Relaxed surfaces of Pd2AuAl (P4/mmm)

Miller indices refer to the conventional cell with roughly a = 2.9 Å, c = 7.1 Å. A slab's termination, or an adsorbate's site, needn't be the most stable one. Unless it was free, the lattice is the bulk crystal's, which may come from another functional.

A (001) slab (2 Al, 2 Au and 4 Pd atoms), relaxed in r2SCAN with the first 3 atoms held:
8
Lattice="2.9315 0 0 0 2.9315 0 0 0 26.355" pbc="T T F"
Al 1.466 1.466 10.659
Pd 0 0 12.178
Au 1.466 1.466 14.177
Au 1.466 1.466 7.182
Pd 0 0 9.154
Pd 0 0 16.167
Al 1.466 1.466 17.749
Pd 0 0 19.214

A (001) slab (4 Al, 4 Au and 8 Pd atoms), relaxed in r2SCAN:
16
Lattice="2.9315 0 0 0 5.8629 0 0 0 28.3548" pbc="T T F"
Au 1.466 4.397 7.315
Pd 0 2.934 9.174
Pd 0 5.86 9.174
Al 1.466 1.466 10.644
Al 1.466 4.397 10.66
Pd 0 2.94 12.179
Pd 0 5.855 12.179
Au 1.466 1.466 14.164
Au 1.466 4.397 14.191
Pd 0 0.008 16.176
Pd 0 2.923 16.176
Al 1.466 1.466 17.695
Al 1.466 4.397 17.711
Pd 0 0.003 19.18
Pd 0 2.929 19.18
Au 1.466 1.466 21.04

A (102) slab (7 Al, 7 Au and 14 Pd atoms), relaxed in r2SCAN:
28
Lattice="2.9315 0 0 0 9.1596 0 0 0 28.1014" pbc="T T F"
Al 1.466 1.804 7.295
Pd 0 3.839 7.28
Au 1.466 6.348 7.288
Pd 0 8.845 7.44
Pd 0 1.982 9.434
Al 1.466 9.044 9.519
Au 1.466 4.463 9.589
Pd 0 6.933 9.689
Pd 0 0.097 11.621
Au 1.466 2.578 11.829
Al 1.466 7.159 11.773
Pd 0 5.058 11.965
Pd 0 7.399 13.872
Au 1.466 0.716 14.051
Al 1.466 5.296 14.051
Pd 0 3.193 14.229
Pd 0 5.533 16.137
Al 1.466 3.433 16.328
Au 1.466 8.013 16.272
Pd 0 1.334 16.481
Pd 0 3.658 18.413
Au 1.466 6.129 18.512
Al 1.466 1.548 18.582
Pd 0 8.61 18.667
Pd 0 1.746 20.662
Au 1.466 4.244 20.813
Pd 0 6.753 20.822
Al 1.466 8.787 20.806

A (110) slab (7 Al, 7 Au and 14 Pd atoms), relaxed in r2SCAN:
28
Lattice="4.1457 0 0 0 7.0374 0 0 0 26.7172" pbc="T T F"
Al 2.073 3.519 7.103
Au 2.073 0 7.192
Pd 0 2.053 7.206
Pd 0 4.985 7.206
Au 0 0 9.189
Pd 2.073 1.993 9.238
Al 0 3.519 9.21
Pd 2.073 5.045 9.238
Au 2.073 0 11.291
Pd 0 1.996 11.285
Al 2.073 3.519 11.282
Pd 0 5.041 11.285
Au 0 0 13.359
Pd 2.073 2.003 13.359
Al 0 3.519 13.359
Pd 2.073 5.034 13.359
Au 2.073 0 15.426
Pd 0 1.996 15.433
Al 2.073 3.519 15.435
Pd 0 5.041 15.433
Au 0 0 17.528
Pd 2.073 1.993 17.479
Al 0 3.519 17.508
Pd 2.073 5.045 17.479
Au 2.073 0 19.525
Pd 0 2.053 19.511
Pd 0 4.985 19.511
Al 2.073 3.519 19.614

A (103) slab (14 Al, 14 Au and 28 Pd atoms), relaxed in r2SCAN:
56
Lattice="2.9315 0 0 0 22.527 0 0 0 27.101" pbc="T T F"
Au 1.466 21.549 7.283
Pd 0 1.384 7.808
Pd 0 12.668 7.768
Al 1.466 3.451 8.122
Al 1.466 14.697 8.097
Pd 0 5.413 8.548
Pd 0 16.662 8.458
Au 1.466 19.084 8.852
Au 1.466 7.808 8.962
Pd 0 10.185 9.502
Pd 0 21.466 9.659
Al 1.466 12.293 9.788
Al 1.466 1.053 9.866
Pd 0 3.124 10.241
Pd 0 14.419 10.234
Au 1.466 16.829 10.834
Au 1.466 5.514 10.94
Pd 0 7.914 11.445
Pd 0 19.192 11.44
Al 1.466 10.017 11.587
Al 1.466 21.285 11.727
Pd 0 12.113 11.904
Pd 0 0.845 11.959
Au 1.466 3.243 12.714
Au 1.466 14.512 12.668
Pd 0 16.916 13.286
Pd 0 5.643 13.403
Al 1.466 7.74 13.55
Al 1.466 19.003 13.55
Pd 0 9.837 13.698
Pd 0 21.091 13.815
Au 1.466 0.967 14.433
Au 1.466 12.237 14.387
Pd 0 14.634 15.142
Pd 0 3.367 15.197
Al 1.466 16.722 15.374
Al 1.466 5.463 15.514
Pd 0 7.566 15.656
Pd 0 18.815 15.661
Au 1.466 9.966 16.161
Au 1.466 21.178 16.267
Pd 0 1.061 16.867
Pd 0 12.355 16.86
Al 1.466 14.426 17.235
Al 1.466 3.187 17.313
Pd 0 16.54 17.442
Pd 0 5.295 17.599
Au 1.466 7.672 18.139
Au 1.466 18.923 18.249
Pd 0 10.066 18.553
Pd 0 21.344 18.643
Al 1.466 0.783 19.004
Al 1.466 12.029 18.979
Pd 0 2.812 19.333
Pd 0 14.096 19.293
Au 1.466 16.458 19.818

A (001) slab with F added as an adsorbate (8 Al, 8 Au, 1 F and 16 Pd atoms), relaxed in r2SCAN with the first 20 atoms held:
33
Lattice="5.8629 0 0 0 5.8629 0 0 0 26.355" pbc="T T F"
Au 1.466 1.466 5.932
Au 4.397 1.466 5.932
Au 1.466 4.397 5.932
Au 4.397 4.397 5.932
Pd 0 0 7.904
Pd 2.931 0 7.904
Pd 0 2.931 7.904
Pd 2.931 2.931 7.904
Al 1.466 1.466 9.409
Al 4.397 1.466 9.409
Al 1.466 4.397 9.409
Al 4.397 4.397 9.409
Pd 0 0 10.928
Pd 2.931 0 10.928
Pd 0 2.931 10.928
Pd 2.931 2.931 10.928
Au 1.466 1.466 12.927
Au 4.397 1.466 12.927
Au 1.466 4.397 12.927
Au 4.397 4.397 12.927
Pd 2.944 2.944 14.931
Pd 5.85 2.944 14.931
Pd 2.944 5.85 14.931
Pd 5.85 5.85 14.931
Al 1.466 1.466 16.393
Al 4.397 1.466 16.495
Al 1.466 4.397 16.495
Al 4.397 4.397 16.593
Pd 0.023 0.023 17.972
Pd 2.909 0.023 17.972
Pd 0.023 2.909 17.972
Pd 2.909 2.909 17.972
F 1.466 1.466 19.309

A (001) slab with F added as an adsorbate (8 Al, 8 Au, 1 F and 16 Pd atoms), relaxed in r2SCAN with the first 20 atoms held:
33
Lattice="5.8629 0 0 0 5.8629 0 0 0 26.355" pbc="T T F"
Au 1.466 1.466 5.932
Au 4.397 1.466 5.932
Au 1.466 4.397 5.932
Au 4.397 4.397 5.932
Pd 0 0 7.904
Pd 2.931 0 7.904
Pd 0 2.931 7.904
Pd 2.931 2.931 7.904
Al 1.466 1.466 9.409
Al 4.397 1.466 9.409
Al 1.466 4.397 9.409
Al 4.397 4.397 9.409
Pd 0 0 10.928
Pd 2.931 0 10.928
Pd 0 2.931 10.928
Pd 2.931 2.931 10.928
Au 1.466 1.466 12.927
Au 4.397 1.466 12.927
Au 1.466 4.397 12.927
Au 4.397 4.397 12.927
Pd 2.931 0.015 14.908
Pd 2.931 2.916 14.908
Pd 0 0.003 14.954
Pd 0 2.928 14.954
Al 1.445 1.466 16.528
Al 4.418 1.466 16.528
Al 1.493 4.397 16.45
Al 4.37 4.397 16.45
Pd 2.931 0.001 17.957
Pd 2.931 2.93 17.957
Pd 0 2.98 17.972
Pd 0 5.814 17.972
F 0 4.397 19.619

A (001) slab with F added as an adsorbate (8 Al, 8 Au, 1 F and 16 Pd atoms), relaxed in r2SCAN with the first 20 atoms held:
33
Lattice="5.8629 0 0 0 5.8629 0 0 0 26.355" pbc="T T F"
Au 1.466 1.466 5.932
Au 4.397 1.466 5.932
Au 1.466 4.397 5.932
Au 4.397 4.397 5.932
Pd 0 0 7.904
Pd 2.931 0 7.904
Pd 0 2.931 7.904
Pd 2.931 2.931 7.904
Al 1.466 1.466 9.409
Al 4.397 1.466 9.409
Al 1.466 4.397 9.409
Al 4.397 4.397 9.409
Pd 0 0 10.928
Pd 2.931 0 10.928
Pd 0 2.931 10.928
Pd 2.931 2.931 10.928
Au 1.466 1.466 12.927
Au 4.397 1.466 12.927
Au 1.466 4.397 12.927
Au 4.397 4.397 12.927
Pd 2.931 0 14.921
Pd 0 2.931 14.921
Pd 2.931 2.931 14.874
Pd 0 0 15.009
Al 1.485 1.485 16.482
Al 4.378 1.485 16.482
Al 1.485 4.378 16.482
Al 4.378 4.378 16.482
Pd 0 0 17.906
Pd 2.931 0 17.959
Pd 0 2.931 17.959
Pd 2.931 2.931 17.975
F 0 0 19.869
